Relaxed crystal structures

PbThN (P4/nmm), relaxed in HSE06:
{"group": "P4/nmm", "origin": 2, "cell": {"a": 4.137, "c": 8.315}, "sites": [["Pb", "2c", 0.25, 0.25, 0.4206], ["Th", "2c", 0.25, 0.25, 0.8675], ["N", "2a", 0.75, 0.25, 0]]}

LaWN3 (R3c), relaxed in HSE06:
{"group": "R3c", "cell": {"a": 5.656, "c": 13.892}, "sites": [["La", "6a", 0, 0, 0], ["W", "6a", 0, 0, 0.2479], ["N", "18b", 0.0006, 0.4519, 0.0191]]}

Tm4N3S (R-3m), relaxed in HSE06:
{"group": "R-3m", "cell": {"a": 3.456, "c": 34.954}, "sites": [["Tm", "6c", 0, 0, 0.1137], ["Tm", "6c", 0, 0, 0.371], ["N", "3a", 0, 0, 0], ["N", "6c", 0, 0, 0.2531], ["S", "3b", 0, 0, 0.5]]}

Tm4N3Se (R-3m), relaxed in HSE06:
{"group": "R-3m", "cell": {"a": 3.479, "c": 35.624}, "sites": [["Tm", "6c", 0, 0, 0.1108], ["Tm", "6c", 0, 0, 0.37], ["N", "3a", 0, 0, 0], ["N", "6c", 0, 0, 0.2546], ["Se", "3b", 0, 0, 0.5]]}

La4N3S (R-3m), relaxed in HSE06:
{"group": "R-3m", "cell": {"a": 3.797, "c": 38.494}, "sites": [["La", "6c", 0, 0, 0.1145], ["La", "6c", 0, 0, 0.371], ["N", "3a", 0, 0, 0], ["N", "6c", 0, 0, 0.2512], ["S", "3b", 0, 0, 0.5]]}
